Relaxed structures from a DFT study of these cases:
- a single Rh adatom on monolayer MoS2
- a 2-atom Rh cluster on monolayer MoS2
- a 3-atom Rh cluster on monolayer MoS2
- a 4-atom Rh cluster on monolayer MoS2
- a 5-atom Rh cluster on monolayer MoS2
- a 6-atom Rh cluster on monolayer MoS2

They can include metastable forms and reference structures, such as a clean host or a free molecule. Learned potentials proposed many of the starting structures, and made any amorphous part.

A slab (Mo16Rh6S32, net moment 4 μB), relaxed in r2SCAN+rVV10:
54
Lattice="12.6896 0 0 6.3448 10.9895 0 0 0 21.6" pbc="T T F"
S 1.566 0.914 1.994
S 4.777 0.932 1.981
S 7.931 0.916 1.999
S 11.112 0.903 2.019
S 9.523 3.639 1.98
S 3.181 3.657 1.967
S 6.351 3.676 2.019
S 12.68 3.658 1.968
S 4.769 6.394 1.993
S 7.934 6.389 2.008
S 11.113 6.428 1.993
S 14.277 6.422 1.967
S 6.325 9.166 2.008
S 9.534 9.171 2.008
S 12.675 9.158 2.018
S 15.839 9.166 1.98
Mo 3.184 0.043 3.542
Mo 14.271 2.768 3.525
Mo 9.55 5.462 3.541
Mo 12.709 5.489 3.525
Mo 15.847 5.481 3.524
Mo 7.931 8.243 3.536
Mo 17.404 8.231 3.541
Mo 0.005 0.005 3.559
Mo 6.341 0.015 3.56
Mo 7.945 2.743 3.56
Mo 4.751 2.752 3.551
Mo 11.112 2.751 3.551
Mo 6.337 5.496 3.559
Mo 11.106 8.235 3.558
Mo 14.275 8.233 3.551
Mo 15.851 10.98 3.56
S 4.764 0.928 5.112
S 7.931 0.916 5.116
S 1.656 0.995 5.15
S 3.165 3.674 5.093
S 9.526 3.653 5.113
S 12.703 3.664 5.093
S 11.137 6.311 5.148
S 4.654 6.431 5.148
S 8.064 6.441 5.125
S 14.271 6.399 5.092
S 6.305 9.026 5.127
S 15.849 9.157 5.112
S 9.422 9.258 5.128
S 11.074 0.928 5.155
S 6.349 3.631 5.154
S 12.715 9.178 5.152
Rh 6.403 5.664 6.336
Rh 10.928 8.211 6.335
Rh 6.46 10.852 6.334
Rh 8.69 7.013 7.183
Rh 6.492 8.199 7.185
Rh 8.616 9.511 7.185

A slab (Mo16Rh6S32, net moment 6 μB), relaxed in r2SCAN+rVV10:
54
Lattice="12.6896 0 0 6.3448 10.9895 0 0 0 21.6" pbc="T T F"
S 1.585 0.923 1.985
S 4.733 0.929 1.984
S 7.931 0.916 1.995
S 11.118 0.93 2.02
S 3.171 3.669 1.995
S 6.324 3.679 1.995
S 9.537 3.669 2.02
S 12.693 3.665 2.02
S 4.759 6.411 1.997
S 7.921 6.41 1.985
S 11.109 6.406 1.985
S 14.28 6.406 1.995
S 6.339 9.149 1.985
S 12.688 9.129 1.984
S 15.866 9.132 1.995
S 9.508 9.153 1.979
Mo 7.907 2.796 3.536
Mo 9.517 5.523 3.548
Mo 7.925 8.239 3.542
Mo 11.09 8.233 3.54
Mo 15.892 10.944 3.536
Mo 6.369 10.976 3.548
Mo 9.503 10.982 3.54
Mo 12.639 10.96 3.504
Mo 1.599 2.75 3.56
Mo 4.748 2.758 3.562
Mo 11.132 2.764 3.57
Mo 3.175 5.496 3.557
Mo 6.338 5.503 3.558
Mo 12.698 5.504 3.56
Mo 4.763 8.232 3.558
Mo 14.28 8.228 3.562
S 7.914 0.906 4.94
S 1.591 0.912 5.107
S 4.7 0.927 5.137
S 3.172 3.672 5.118
S 4.758 6.41 5.119
S 7.926 6.425 5.106
S 11.103 6.417 5.107
S 14.284 6.406 5.118
S 6.355 9.147 5.106
S 12.67 9.102 5.137
S 9.51 9.154 5.096
S 11.174 0.871 5.161
S 6.297 3.694 5.168
S 9.514 3.747 5.161
S 12.788 3.72 5.204
S 15.865 9.101 5.168
Rh 6.499 0.089 6.37
Rh 9.368 0.15 6.426
Rh 7.986 2.543 6.426
Rh 11.099 2.745 6.354
Rh 9.744 1.963 8.384
Rh 7.699 0.78 8.479

A slab (Mo16Rh6S32, net moment 4 μB), relaxed in r2SCAN+rVV10:
54
Lattice="12.6896 0 0 6.3448 10.9895 0 0 0 21.6" pbc="T T F"
S 1.588 0.915 1.978
S 4.77 0.904 2.012
S 7.92 0.907 2.018
S 11.095 0.916 1.982
S 3.174 3.662 1.971
S 6.348 3.664 1.973
S 9.514 3.665 1.98
S 12.686 3.671 1.982
S 4.762 6.409 1.967
S 7.931 6.407 1.972
S 11.105 6.423 2.017
S 14.269 6.42 2.01
S 6.346 9.158 1.97
S 9.532 9.154 2.011
S 15.85 9.16 2.01
S 12.692 9.156 2.069
Mo 12.688 0.001 3.533
Mo 11.102 2.748 3.539
Mo 14.274 2.749 3.533
Mo 4.768 2.763 3.531
Mo 7.922 2.763 3.541
Mo 3.192 5.493 3.529
Mo 6.344 5.495 3.535
Mo 9.499 5.495 3.54
Mo 4.77 8.226 3.528
Mo 7.921 8.226 3.531
Mo 3.157 0.009 3.558
Mo 6.347 0.035 3.589
Mo 9.529 0.011 3.566
Mo 12.686 5.479 3.566
Mo 11.073 8.222 3.588
Mo 14.315 8.22 3.582
S 1.562 0.93 5.095
S 11.126 0.929 5.101
S 12.69 3.638 5.102
S 3.177 3.666 5.084
S 6.342 3.675 5.097
S 9.513 3.666 5.094
S 4.766 6.407 5.093
S 7.919 6.408 5.097
S 6.345 9.153 5.083
S 12.696 9.153 5.1
S 4.679 0.979 5.16
S 8.005 0.981 5.184
S 11.083 6.313 5.183
S 14.298 6.308 5.161
S 9.421 9.195 5.159
S 15.962 9.191 5.159
Rh 14.265 8.25 6.381
Rh 11.128 8.272 6.385
Rh 12.677 10.951 6.384
Rh 12.721 7.647 8.302
Rh 14.002 9.876 8.313
Rh 11.548 9.815 8.412

A slab (Mo16Rh6S32, net moment 4 μB), relaxed in PBEsol:
54
Lattice="12.5632 0 0 6.2816 10.8801 0 0 0 21.3849" pbc="T T F"
S 4.731 0.923 1.94
S 3.152 3.621 1.926
S 9.426 3.601 1.939
S 12.553 3.62 1.927
S 14.133 6.359 1.926
S 15.68 9.076 1.939
S 1.549 0.903 1.954
S 7.852 0.907 1.961
S 11.003 0.892 1.982
S 6.289 3.643 1.982
S 4.725 6.33 1.954
S 7.854 6.324 1.971
S 11 6.367 1.954
S 6.261 9.076 1.971
S 9.441 9.08 1.972
S 12.545 9.065 1.982
Mo 0.006 0.006 3.529
Mo 3.155 0.045 3.505
Mo 6.278 0.014 3.525
Mo 4.705 2.726 3.515
Mo 7.866 2.716 3.525
Mo 11.002 2.723 3.515
Mo 14.13 2.74 3.486
Mo 6.273 5.442 3.529
Mo 9.454 5.405 3.504
Mo 12.583 5.433 3.487
Mo 15.689 5.426 3.486
Mo 7.852 8.16 3.503
Mo 10.996 8.152 3.529
Mo 14.132 8.151 3.515
Mo 17.229 8.15 3.505
Mo 15.694 10.87 3.525
S 4.717 0.92 5.081
S 7.852 0.907 5.083
S 10.957 0.923 5.125
S 1.646 0.989 5.114
S 3.133 3.639 5.059
S 6.285 3.588 5.125
S 9.431 3.616 5.081
S 12.577 3.627 5.059
S 11.026 6.24 5.114
S 14.127 6.334 5.059
S 4.603 6.371 5.114
S 7.996 6.381 5.093
S 6.239 8.925 5.094
S 12.596 9.089 5.125
S 15.69 9.065 5.081
S 9.32 9.175 5.094
Rh 6.341 5.599 6.292
Rh 10.826 8.133 6.292
Rh 6.388 10.749 6.292
Rh 8.604 6.935 7.138
Rh 6.417 8.121 7.138
Rh 8.537 9.423 7.138

A slab (Mo16Rh6S32, net moment 4 μB), relaxed in rev-vdW-DF2:
54
Lattice="12.6803 0 0 6.3402 10.9815 0 0 0 21.5842" pbc="T T F"
S 3.181 3.654 1.947
S 12.67 3.654 1.947
S 14.265 6.418 1.947
S 1.566 0.91 1.979
S 4.772 0.929 1.963
S 7.925 0.915 1.982
S 11.107 0.901 2.005
S 9.514 3.638 1.963
S 6.348 3.677 2.006
S 4.769 6.392 1.979
S 7.929 6.386 1.999
S 11.101 6.425 1.979
S 12.662 9.149 2.005
S 6.321 9.158 1.999
S 9.526 9.165 2
S 15.829 9.159 1.963
Mo 3.185 0.045 3.541
Mo 11.104 2.749 3.546
Mo 4.748 2.751 3.545
Mo 14.262 2.767 3.516
Mo 9.543 5.456 3.54
Mo 12.701 5.483 3.517
Mo 15.834 5.476 3.516
Mo 7.925 8.236 3.543
Mo 14.265 8.227 3.545
Mo 17.389 8.226 3.541
Mo 0.006 0.006 3.563
Mo 6.337 0.015 3.556
Mo 7.94 2.741 3.556
Mo 6.332 5.493 3.563
Mo 11.098 8.228 3.563
Mo 15.839 10.971 3.555
S 4.763 0.929 5.123
S 7.926 0.915 5.125
S 9.518 3.647 5.123
S 3.163 3.673 5.098
S 12.695 3.66 5.099
S 8.069 6.439 5.141
S 14.259 6.393 5.098
S 6.297 9.01 5.141
S 15.834 9.152 5.122
S 9.409 9.259 5.142
S 11.059 0.933 5.164
S 1.659 1.002 5.155
S 6.343 3.62 5.164
S 11.133 6.299 5.154
S 4.643 6.426 5.154
S 12.714 9.174 5.164
Rh 6.396 5.652 6.357
Rh 10.928 8.205 6.357
Rh 6.451 10.852 6.357
Rh 8.683 7 7.218
Rh 6.476 8.198 7.218
Rh 8.617 9.51 7.219

A slab (Mo16Rh6S32, net moment 4 μB), relaxed in PBEsol:
54
Lattice="12.5632 0 0 6.2816 10.8801 0 0 0 21.3849" pbc="T T F"
S 1.578 0.908 1.937
S 3.133 3.624 1.947
S 4.706 6.343 1.943
S 7.843 6.349 1.939
S 14.128 6.341 1.947
S 10.998 6.353 1.937
S 6.279 9.058 1.939
S 9.421 9.066 1.934
S 4.707 0.912 1.953
S 7.868 0.916 1.993
S 11.001 0.917 1.994
S 6.267 3.637 1.955
S 9.435 3.629 1.994
S 12.55 3.619 1.976
S 15.705 9.049 1.955
S 12.566 9.061 1.952
Mo 1.575 2.706 3.515
Mo 4.7 2.729 3.517
Mo 11.012 2.731 3.546
Mo 7.823 2.783 3.525
Mo 6.272 5.449 3.511
Mo 15.699 5.437 3.508
Mo 9.426 5.478 3.508
Mo 12.553 5.451 3.515
Mo 4.714 8.148 3.511
Mo 14.136 8.146 3.517
Mo 7.851 8.159 3.499
Mo 10.983 8.161 3.504
Mo 15.744 10.824 3.525
Mo 6.317 10.864 3.508
Mo 9.419 10.871 3.504
Mo 12.531 10.861 3.496
S 7.888 0.928 4.945
S 11.085 0.833 5.148
S 1.583 0.897 5.073
S 4.655 0.927 5.115
S 3.131 3.633 5.071
S 9.405 3.743 5.148
S 12.641 3.672 5.136
S 4.705 6.343 5.072
S 14.134 6.335 5.071
S 7.842 6.365 5.064
S 10.991 6.363 5.073
S 6.293 9.049 5.064
S 12.553 9.007 5.114
S 9.417 9.063 5.062
S 6.185 3.682 5.152
S 15.703 8.955 5.151
Rh 6.434 0.087 6.314
Rh 10.972 2.708 6.333
Rh 9.333 0.035 6.364
Rh 7.838 2.625 6.364
Rh 9.65 1.944 8.215
Rh 7.654 0.79 8.374

A slab (Mo16Rh6S32, net moment 4 μB), relaxed in rev-vdW-DF2:
54
Lattice="12.6803 0 0 6.3402 10.9815 0 0 0 21.5842" pbc="T T F"
S 1.593 0.915 1.96
S 4.753 0.918 1.977
S 7.94 0.923 2.017
S 11.103 0.924 2.019
S 3.162 3.658 1.969
S 6.327 3.671 1.979
S 9.522 3.663 2.019
S 12.667 3.653 2
S 4.75 6.403 1.966
S 7.917 6.408 1.962
S 11.099 6.412 1.96
S 14.259 6.4 1.969
S 6.338 9.143 1.963
S 12.681 9.148 1.976
S 15.853 9.135 1.979
S 9.508 9.15 1.958
Mo 1.59 2.73 3.547
Mo 4.744 2.754 3.548
Mo 6.33 5.5 3.543
Mo 9.514 5.53 3.541
Mo 12.67 5.502 3.547
Mo 15.845 5.488 3.54
Mo 4.758 8.223 3.543
Mo 7.924 8.235 3.532
Mo 11.085 8.237 3.536
Mo 14.267 8.222 3.547
Mo 6.376 10.965 3.541
Mo 9.506 10.973 3.537
Mo 12.649 10.963 3.533
Mo 7.896 2.807 3.56
Mo 11.115 2.757 3.579
Mo 15.889 10.925 3.56
S 7.962 0.936 4.995
S 1.598 0.905 5.116
S 3.161 3.666 5.112
S 4.749 6.402 5.114
S 7.915 6.425 5.106
S 11.093 6.422 5.115
S 14.266 6.395 5.112
S 6.351 9.133 5.106
S 9.505 9.148 5.104
S 11.187 0.843 5.192
S 4.699 0.936 5.155
S 6.243 3.715 5.19
S 12.758 3.706 5.176
S 9.493 3.775 5.192
S 15.849 9.039 5.19
S 12.67 9.092 5.154
Rh 9.419 0.034 6.432
Rh 6.5 0.091 6.388
Rh 7.909 2.649 6.432
Rh 11.075 2.734 6.4
Rh 9.747 1.965 8.301
Rh 7.73 0.802 8.463
